Relaxed structures from a DFT study of interstitial Na in SiC (P63mc)

They can include metastable forms and reference structures, such as a clean host or a free molecule. Learned potentials proposed many of the starting structures, and made any amorphous part.

A periodic cell (C48NaSi48, charge +1), relaxed in r2SCAN:
97
Lattice="0 0 10.0772 9.2335 5.3309 0 0 10.6619 0" pbc="T T T"
C 4.687 2.717 1.843
C 1.537 7.922 1.843
C 7.619 8.048 1.842
C 1.536 2.682 1.873
C 3.083 5.328 1.881
C 9.224 5.334 1.876
C 6.159 5.353 1.88
C 4.6 8.005 1.879
C 3.084 10.667 1.873
C 6.149 10.686 1.881
C 9.223 10.659 1.879
C 7.709 13.336 1.881
Si 3.212 1.865 2.433
Si 9.092 7.195 2.432
Si 1.537 9.623 2.434
Si 7.685 4.449 2.513
Si 1.535 4.455 2.512
Si 4.63 4.473 2.513
Si 3.085 7.09 2.512
Si 6.124 7.121 2.512
Si 4.619 9.78 2.512
Si 7.674 9.804 2.513
Si 9.222 12.421 2.514
Si 6.181 12.454 2.512
Na 1.538 0.895 3.431
C 3.131 1.818 4.423
C 7.672 4.44 4.408
C 1.536 4.473 4.408
C 4.618 4.456 4.404
C 3.077 7.11 4.404
C 6.146 7.118 4.403
C 9.176 7.147 4.422
C 1.536 9.718 4.424
C 4.635 9.771 4.408
C 7.688 9.787 4.404
C 6.16 12.449 4.404
C 9.229 12.441 4.405
Si 3.083 5.342 5.034
Si 6.147 5.345 5.033
Si 4.613 7.997 5.032
Si 7.663 8.022 5.05
Si 6.161 10.677 5.035
Si 9.224 10.673 5.034
Si 7.694 13.328 5.034
Si 1.537 2.741 5.079
Si 4.645 2.692 5.051
Si 9.173 5.306 5.081
Si 1.537 7.97 5.051
Si 3.135 10.637 5.079
C 1.538 2.68 6.939
C 4.627 2.682 6.931
C 3.08 5.338 6.918
C 6.154 5.345 6.917
C 9.227 5.336 6.941
C 1.537 7.993 6.931
C 4.611 8.004 6.917
C 7.681 8.011 6.929
C 3.081 10.668 6.938
C 6.154 10.675 6.919
C 9.228 10.669 6.918
C 7.697 13.335 6.918
Si 1.538 6.215 7.55
Si 6.142 8.901 7.55
Si 1.539 0.898 7.554
Si 3.087 3.568 7.556
Si 6.168 3.572 7.55
Si 4.616 6.23 7.551
Si 7.685 6.234 7.556
Si -0.001 8.883 7.558
Si 3.076 8.884 7.555
Si 9.223 8.898 7.555
Si 4.624 11.566 7.556
Si 7.694 11.56 7.552
C 1.538 0.898 9.445
C 3.084 3.564 9.446
C 6.172 3.575 9.437
C 1.539 6.209 9.437
C 4.615 6.231 9.445
C 7.691 6.235 9.446
C 0.004 8.888 9.449
C 3.074 8.89 9.445
C 6.138 8.906 9.437
C 9.225 8.894 9.445
C 4.621 11.569 9.445
C 7.695 11.561 9.447
Si 4.638 2.69 10.037
Si 1.539 7.979 10.037
Si 7.67 8.019 10.036
Si 1.537 2.677 10.057
Si 3.08 5.336 10.068
Si 6.154 5.347 10.067
Si 9.229 5.339 10.06
Si 4.61 8.006 10.067
Si 3.08 10.671 10.057
Si 6.152 10.678 10.068
Si 9.228 10.666 10.067
Si 7.698 13.336 10.068

A periodic cell (C92NaSi92, charge +1), relaxed in r2SCAN:
185
Lattice="1.5389 7.9964 10.0772 10.7724 7.9964 0 -9.2335 10.6619 0" pbc="T T T"
Si -0.003 5.33 0.002
Si 3.079 5.33 0.002
Si -4.616 7.996 0
Si -1.54 7.994 0.003
Si 1.538 7.991 0.005
Si 4.616 7.994 0.003
Si -3.077 10.662 0.001
Si -0.002 10.658 0.002
Si 3.076 10.658 0
Si -1.534 13.329 0
Si -0.001 15.992 -0.001
C 9.154 10.707 1.848
C -4.537 13.373 1.85
C 3.078 15.9 1.848
C 1.538 2.672 1.886
C -0.005 5.332 1.892
C 3.082 5.331 1.892
C -4.621 7.995 1.89
C -1.542 7.995 1.891
C 1.537 7.993 1.892
C 4.616 7.995 1.89
C 7.693 8.001 1.889
C -6.151 10.659 1.886
C -3.075 10.663 1.891
C -0.002 10.655 1.888
C 3.072 10.657 1.887
C 6.14 10.66 1.886
C -1.522 13.329 1.888
C 1.539 13.309 1.884
C 4.621 13.31 1.886
C 7.683 13.337 1.887
C -3.066 16.005 1.887
C 0.004 15.988 1.89
C 1.533 18.654 1.886
Si 10.627 9.856 2.438
Si -6.011 12.523 2.44
Si 3.077 17.6 2.439
Si -1.558 4.474 2.521
Si 1.538 4.454 2.521
Si -3.08 7.112 2.522
Si -0.002 7.111 2.523
Si 3.077 7.111 2.523
Si 6.155 7.114 2.522
Si -4.609 9.768 2.52
Si -1.536 9.769 2.522
Si 1.537 9.77 2.52
Si 4.606 9.771 2.519
Si 7.658 9.773 2.52
Si -3.04 12.438 2.521
Si 0.006 12.428 2.519
Si 3.078 12.429 2.519
Si 6.154 12.432 2.52
Si -4.598 15.136 2.522
Si -1.536 15.104 2.522
Si 1.522 15.069 2.52
Si 4.634 15.07 2.521
Si -0.01 17.763 2.52
Na 3.078 19.544 3.441
C 1.538 4.469 4.418
C -0.005 7.112 4.416
C 3.077 7.112 4.416
C -4.596 9.759 4.416
C -1.536 9.772 4.415
C 1.537 9.771 4.414
C 4.612 9.774 4.414
C 7.683 9.775 4.413
C -3.066 12.439 4.412
C 0.002 12.434 4.413
C 3.077 12.434 4.413
C 6.154 12.436 4.415
C 9.225 12.446 4.414
C -6.101 12.47 4.429
C -4.608 15.112 4.414
C -1.539 15.1 4.415
C 1.535 15.09 4.413
C 4.618 15.09 4.414
C 7.694 15.102 4.415
C 3.077 17.703 4.429
C -3.082 17.772 4.416
C -0.024 17.755 4.417
C 1.483 20.465 4.427
Si -0.01 5.343 5.041
Si -1.542 7.998 5.04
Si 1.537 7.998 5.038
Si 4.614 8 5.038
Si -3.065 10.661 5.039
Si 0.002 10.659 5.038
Si 3.074 10.658 5.038
Si 6.145 10.662 5.04
Si -1.53 13.326 5.04
Si 1.539 13.315 5.042
Si 4.615 13.316 5.042
Si 7.687 13.331 5.041
Si -6.147 16.005 5.041
Si -3.072 15.998 5.042
Si -0.004 15.978 5.043
Si 6.159 15.979 5.043
Si -1.553 18.66 5.042
Si 9.201 10.679 5.056
Si -4.583 13.344 5.056
Si 3.077 15.952 5.059
Si 1.478 18.622 5.087
Si 4.676 18.622 5.087
Si 3.076 21.392 5.085
C 1.537 7.994 6.927
C -3.078 10.661 6.924
C -0.002 10.66 6.926
C 3.075 10.659 6.927
C 6.154 10.662 6.929
C -4.605 13.329 6.935
C -1.536 13.329 6.926
C 1.539 13.323 6.929
C 4.615 13.324 6.93
C 7.692 13.33 6.927
C 10.768 13.328 6.928
C -6.153 15.991 6.928
C -3.073 15.995 6.929
C 0.001 15.989 6.93
C 3.077 15.981 6.94
C 6.153 15.989 6.929
C 9.23 15.993 6.927
C -4.618 18.658 6.927
C -1.54 18.66 6.929
C 1.533 18.653 6.947
C 4.621 18.653 6.947
C -0.006 21.327 6.936
C 3.077 21.327 6.943
Si -0.003 8.883 7.553
Si 3.076 8.883 7.555
Si 1.537 11.548 7.555
Si 4.613 11.548 7.556
Si -1.543 11.553 7.551
Si 7.693 11.557 7.557
Si -3.07 14.22 7.564
Si 0.001 14.212 7.561
Si 3.076 14.206 7.567
Si 6.153 14.213 7.561
Si 9.23 14.219 7.559
Si -7.696 16.88 7.554
Si -4.612 16.882 7.555
Si -1.536 16.882 7.561
Si 1.538 16.868 7.571
Si 4.617 16.869 7.57
Si 7.692 16.88 7.559
Si -3.08 19.547 7.556
Si 3.077 19.544 7.564
Si 6.165 19.548 7.567
Si -0.009 19.551 7.569
Si 1.531 22.218 7.567
Si 4.627 22.21 7.558
C -1.553 11.558 9.44
C 10.768 16.883 9.45
C -1.527 22.221 9.444
C 4.62 22.196 9.442
C 3.079 24.872 9.45
C 3.076 8.883 9.451
C 1.534 11.55 9.452
C 4.619 11.55 9.452
C -3.077 14.218 9.455
C -0.001 14.214 9.456
C 3.077 14.21 9.46
C 6.155 14.214 9.455
C 9.236 14.218 9.453
C -4.617 16.878 9.451
C -1.539 16.882 9.456
C 1.538 16.876 9.459
C 4.615 16.876 9.458
C 7.692 16.88 9.453
C -3.075 19.549 9.452
C -0.001 19.548 9.458
C 3.076 19.542 9.452
C 6.155 19.544 9.454
C 1.541 22.212 9.455
Si -0.022 10.672 10.039
Si -3.058 21.336 10.041
Si 4.618 23.965 10.039
Si 1.535 7.994 10.066
Si 3.076 10.662 10.066
Si -1.542 13.33 10.076
Si 7.698 13.333 10.076
Si 9.231 15.994 10.076
Si -4.616 18.657 10.067
Si 7.689 18.656 10.074
Si 3.078 21.317 10.074
Si 6.16 21.317 10.076

A periodic cell (C48NaSi48, charge +1), relaxed in HSE06:
97
Lattice="0 0 10.0772 9.2335 5.3309 0 0 10.6619 0" pbc="T T T"
C 4.693 2.72 1.84
C 1.537 7.914 1.84
C 7.613 8.051 1.84
C 1.536 2.677 1.879
C 3.083 5.325 1.88
C 9.229 5.338 1.879
C 6.162 5.354 1.879
C 4.598 8.006 1.879
C 3.077 10.67 1.879
C 6.145 10.685 1.88
C 9.223 10.656 1.88
C 7.709 13.337 1.88
Si 3.218 1.869 2.432
Si 9.087 7.199 2.433
Si 1.535 9.617 2.432
Si 7.689 4.45 2.512
Si 1.536 4.453 2.512
Si 4.633 4.474 2.513
Si 3.085 7.088 2.513
Si 6.122 7.122 2.513
Si 4.615 9.781 2.512
Si 7.671 9.805 2.513
Si 9.22 12.419 2.513
Si 6.182 12.453 2.513
Na 1.536 0.897 3.435
C 3.129 1.817 4.42
C 7.673 4.441 4.408
C 1.536 4.473 4.408
C 4.619 4.456 4.405
C 3.077 7.11 4.405
C 6.147 7.119 4.405
C 9.177 7.148 4.42
C 1.536 9.721 4.42
C 4.633 9.772 4.408
C 7.687 9.788 4.405
C 6.159 12.45 4.404
C 9.229 12.442 4.405
Si 4.644 2.692 5.05
Si 3.084 5.343 5.033
Si 6.148 5.346 5.033
Si 1.537 7.972 5.05
Si 4.613 7.997 5.033
Si 7.663 8.023 5.05
Si 6.16 10.677 5.033
Si 9.224 10.674 5.033
Si 7.695 13.328 5.033
Si 1.537 2.74 5.079
Si 9.175 5.307 5.079
Si 3.133 10.639 5.079
C 1.538 2.68 6.939
C 4.625 2.68 6.931
C 3.08 5.337 6.918
C 6.155 5.345 6.918
C 9.227 5.337 6.939
C 1.538 7.994 6.931
C 4.611 8.004 6.918
C 7.683 8.011 6.931
C 3.081 10.668 6.939
C 6.154 10.676 6.918
C 9.228 10.668 6.918
C 7.697 13.335 6.918
Si 6.167 3.57 7.548
Si 1.538 6.215 7.548
Si 6.143 8.902 7.548
Si 1.538 0.898 7.556
Si 3.086 3.568 7.557
Si 4.616 6.229 7.551
Si 7.685 6.234 7.556
Si 0 8.884 7.557
Si 3.077 8.884 7.557
Si 9.224 8.899 7.557
Si 4.625 11.565 7.557
Si 7.694 11.56 7.551
C 1.539 0.898 9.446
C 3.083 3.562 9.447
C 6.173 3.574 9.436
C 1.539 6.208 9.436
C 4.616 6.229 9.446
C 7.692 6.235 9.447
C 0.004 8.89 9.447
C 3.074 8.89 9.447
C 6.137 8.905 9.436
C 9.227 8.893 9.447
C 4.619 11.566 9.447
C 7.694 11.56 9.446
Si 4.639 2.688 10.033
Si 1.538 7.979 10.033
Si 7.67 8.019 10.034
Si 1.537 2.677 10.061
Si 3.08 5.335 10.067
Si 6.156 5.346 10.066
Si 9.23 5.339 10.061
Si 4.609 8.005 10.067
Si 3.078 10.67 10.061
Si 6.152 10.677 10.067
Si 9.228 10.666 10.067
Si 7.699 13.336 10.067

A periodic cell (C48NaSi48, net moment 1 μB), relaxed in HSE06:
97
Lattice="0 0 10.0772 9.2335 5.3309 0 0 10.6619 0" pbc="T T T"
C 4.686 2.715 1.843
C 1.537 7.92 1.841
C 7.618 8.047 1.84
C 1.536 2.683 1.874
C 3.083 5.327 1.88
C 9.225 5.335 1.875
C 6.16 5.352 1.878
C 4.599 8.004 1.879
C 3.083 10.666 1.874
C 6.147 10.684 1.88
C 9.222 10.658 1.879
C 7.707 13.336 1.879
Si 3.21 1.863 2.437
Si 9.091 7.197 2.439
Si 1.537 9.621 2.44
Si 7.686 4.449 2.516
Si 1.533 4.454 2.517
Si 4.63 4.471 2.515
Si 3.083 7.09 2.516
Si 6.124 7.12 2.514
Si 4.616 9.778 2.517
Si 7.673 9.801 2.515
Si 9.22 12.421 2.515
Si 6.178 12.453 2.515
Na 1.534 0.896 3.436
C 3.127 1.816 4.422
C 7.671 4.439 4.408
C 1.533 4.474 4.409
C 4.616 4.455 4.404
C 3.075 7.109 4.405
C 6.145 7.118 4.403
C 9.175 7.148 4.421
C 1.536 9.718 4.422
C 4.632 9.769 4.409
C 7.684 9.787 4.404
C 6.157 12.448 4.404
C 9.228 12.441 4.403
Si 3.082 5.341 5.036
Si 6.146 5.345 5.035
Si 4.611 7.995 5.035
Si 6.157 10.676 5.036
Si 9.221 10.673 5.035
Si 7.693 13.328 5.036
Si 1.535 2.74 5.081
Si 4.642 2.69 5.053
Si 9.173 5.306 5.082
Si 1.535 7.971 5.052
Si 7.662 8.021 5.051
Si 3.132 10.637 5.081
C 1.532 2.678 6.941
C 4.622 2.679 6.932
C 3.074 5.335 6.92
C 6.149 5.342 6.918
C 9.221 5.334 6.942
C 1.534 7.991 6.932
C 4.608 8.001 6.919
C 7.678 8.011 6.931
C 3.077 10.665 6.941
C 6.148 10.672 6.92
C 9.224 10.667 6.919
C 7.692 13.332 6.919
Si 1.536 0.897 7.549
Si 6.166 3.57 7.545
Si 1.536 6.214 7.546
Si 4.614 6.228 7.547
Si 6.141 8.9 7.546
Si 7.692 11.559 7.548
Si 3.084 3.567 7.553
Si 7.683 6.233 7.551
Si 3.075 8.883 7.552
Si 9.222 8.898 7.552
Si 4.622 11.564 7.552
Si 9.231 14.214 7.552
C 1.545 0.902 9.444
C 3.091 3.567 9.446
C 6.179 3.578 9.435
C 1.545 6.212 9.436
C 4.622 6.233 9.445
C 7.698 6.239 9.445
C 0.011 8.892 9.446
C 3.081 8.893 9.445
C 6.144 8.909 9.435
C 9.232 8.898 9.445
C 4.627 11.571 9.445
C 7.701 11.564 9.445
Si 4.643 2.691 10.035
Si 1.543 7.982 10.034
Si 7.675 8.021 10.034
Si 0.002 0.011 10.058
Si 1.542 2.68 10.057
Si 0 5.339 10.066
Si 3.086 5.339 10.067
Si 6.161 5.349 10.066
Si 4.615 8.007 10.066
Si 3.084 10.674 10.057
Si 6.158 10.68 10.067
Si 7.704 13.339 10.066

A periodic cell (C48NaSi48, charge +1), relaxed in DD-RSH-CAM:
97
Lattice="0 0 10.0772 9.2335 5.3309 0 0 10.6619 0" pbc="T T T"
C 4.693 2.72 1.84
C 1.537 7.915 1.84
C 7.614 8.051 1.84
C 1.536 2.676 1.879
C 3.083 5.325 1.88
C 9.229 5.339 1.879
C 6.162 5.354 1.879
C 4.598 8.006 1.879
C 3.077 10.67 1.879
C 6.145 10.685 1.88
C 9.223 10.656 1.88
C 7.709 13.337 1.88
Si 3.217 1.868 2.433
Si 9.087 7.198 2.433
Si 1.535 9.617 2.433
Si 7.689 4.45 2.512
Si 1.535 4.452 2.512
Si 4.633 4.474 2.513
Si 3.085 7.088 2.513
Si 6.122 7.122 2.513
Si 4.614 9.781 2.512
Si 7.671 9.805 2.513
Si 9.219 12.419 2.513
Si 6.182 12.453 2.513
Na 1.536 0.897 3.437
C 3.128 1.817 4.42
C 7.673 4.441 4.408
C 1.536 4.473 4.408
C 4.618 4.456 4.405
C 3.077 7.111 4.405
C 6.147 7.119 4.405
C 9.178 7.147 4.42
C 1.536 9.722 4.42
C 4.633 9.772 4.408
C 7.687 9.787 4.405
C 6.159 12.45 4.405
C 9.229 12.442 4.405
Si 4.644 2.691 5.05
Si 3.084 5.343 5.033
Si 6.148 5.346 5.033
Si 1.537 7.972 5.05
Si 4.613 7.997 5.033
Si 7.664 8.023 5.049
Si 6.16 10.677 5.033
Si 9.224 10.674 5.033
Si 7.695 13.328 5.033
Si 1.537 2.74 5.078
Si 9.175 5.308 5.078
Si 3.132 10.639 5.078
C 1.538 2.68 6.939
C 4.625 2.68 6.93
C 3.08 5.337 6.918
C 6.154 5.345 6.918
C 9.227 5.337 6.939
C 1.538 7.994 6.931
C 4.611 8.004 6.918
C 7.683 8.011 6.93
C 3.081 10.668 6.939
C 6.154 10.675 6.918
C 9.228 10.668 6.918
C 7.697 13.335 6.918
Si 6.167 3.57 7.548
Si 1.538 6.215 7.548
Si 6.143 8.901 7.548
Si 1.538 0.898 7.556
Si 3.086 3.568 7.557
Si 4.616 6.229 7.551
Si 7.685 6.234 7.556
Si 0 8.884 7.557
Si 3.077 8.884 7.557
Si 9.224 8.899 7.556
Si 4.625 11.565 7.557
Si 7.694 11.56 7.551
C 1.539 0.898 9.446
C 3.083 3.563 9.447
C 6.173 3.574 9.436
C 1.539 6.209 9.436
C 4.616 6.229 9.446
C 7.692 6.235 9.447
C 0.004 8.89 9.447
C 3.074 8.89 9.447
C 6.138 8.905 9.436
C 9.227 8.893 9.447
C 4.619 11.566 9.447
C 7.694 11.56 9.446
Si 4.638 2.688 10.033
Si 1.538 7.979 10.033
Si 7.67 8.019 10.034
Si 1.538 2.676 10.061
Si 3.08 5.336 10.067
Si 6.156 5.346 10.066
Si 9.23 5.34 10.061
Si 4.61 8.005 10.066
Si 3.078 10.67 10.061
Si 6.152 10.677 10.067
Si 9.228 10.667 10.066
Si 7.699 13.336 10.066

A periodic cell (C48NaSi48, net moment 1 μB), relaxed in DD-RSH-CAM:
97
Lattice="0 0 10.0772 9.2335 5.3309 0 0 10.6619 0" pbc="T T T"
C 4.686 2.715 1.842
C 1.537 7.921 1.841
C 7.619 8.047 1.84
C 1.536 2.683 1.874
C 3.083 5.327 1.88
C 9.225 5.335 1.875
C 6.16 5.352 1.878
C 4.599 8.004 1.879
C 3.083 10.666 1.874
C 6.147 10.684 1.88
C 9.222 10.658 1.879
C 7.707 13.336 1.879
Si 3.209 1.862 2.437
Si 9.092 7.196 2.44
Si 1.537 9.623 2.441
Si 7.686 4.448 2.516
Si 1.533 4.454 2.517
Si 4.63 4.47 2.516
Si 3.083 7.091 2.516
Si 6.125 7.12 2.514
Si 4.616 9.778 2.517
Si 7.673 9.801 2.516
Si 9.22 12.421 2.515
Si 6.178 12.452 2.516
Na 1.534 0.896 3.437
C 3.127 1.816 4.421
C 7.671 4.439 4.409
C 1.534 4.474 4.409
C 4.616 4.455 4.405
C 3.076 7.109 4.405
C 6.146 7.118 4.404
C 9.176 7.148 4.421
C 1.536 9.719 4.422
C 4.633 9.769 4.409
C 7.685 9.787 4.405
C 6.157 12.448 4.405
C 9.228 12.442 4.404
Si 3.082 5.341 5.036
Si 6.146 5.345 5.035
Si 4.612 7.996 5.035
Si 6.158 10.676 5.036
Si 9.221 10.674 5.035
Si 7.693 13.328 5.035
Si 1.535 2.74 5.08
Si 4.641 2.69 5.052
Si 9.174 5.307 5.081
Si 1.536 7.972 5.052
Si 7.663 8.021 5.051
Si 3.132 10.637 5.08
C 1.532 2.678 6.941
C 4.621 2.679 6.932
C 3.074 5.335 6.92
C 6.149 5.342 6.918
C 9.221 5.334 6.942
C 1.534 7.991 6.932
C 4.608 8.001 6.919
C 7.678 8.01 6.931
C 3.077 10.665 6.94
C 6.148 10.672 6.92
C 9.224 10.667 6.919
C 7.692 13.332 6.919
Si 1.536 0.897 7.549
Si 6.166 3.57 7.546
Si 1.536 6.214 7.546
Si 4.614 6.228 7.548
Si 6.141 8.9 7.546
Si 7.692 11.559 7.548
Si 3.084 3.567 7.552
Si 7.683 6.233 7.551
Si 3.076 8.883 7.552
Si 9.222 8.899 7.552
Si 4.623 11.564 7.552
Si 9.231 14.214 7.552
C 1.545 0.902 9.443
C 3.091 3.567 9.446
C 6.179 3.577 9.435
C 1.545 6.213 9.436
C 4.622 6.233 9.445
C 7.697 6.239 9.445
C 0.011 8.892 9.446
C 3.081 8.893 9.445
C 6.144 8.909 9.436
C 9.232 8.898 9.445
C 4.627 11.571 9.445
C 7.7 11.564 9.445
Si 4.642 2.691 10.035
Si 1.543 7.982 10.034
Si 7.675 8.021 10.034
Si 0.002 0.011 10.058
Si 1.542 2.679 10.057
Si -0.001 5.339 10.066
Si 3.085 5.339 10.067
Si 6.16 5.349 10.065
Si 4.615 8.007 10.066
Si 3.083 10.673 10.057
Si 6.157 10.68 10.067
Si 7.704 13.338 10.066
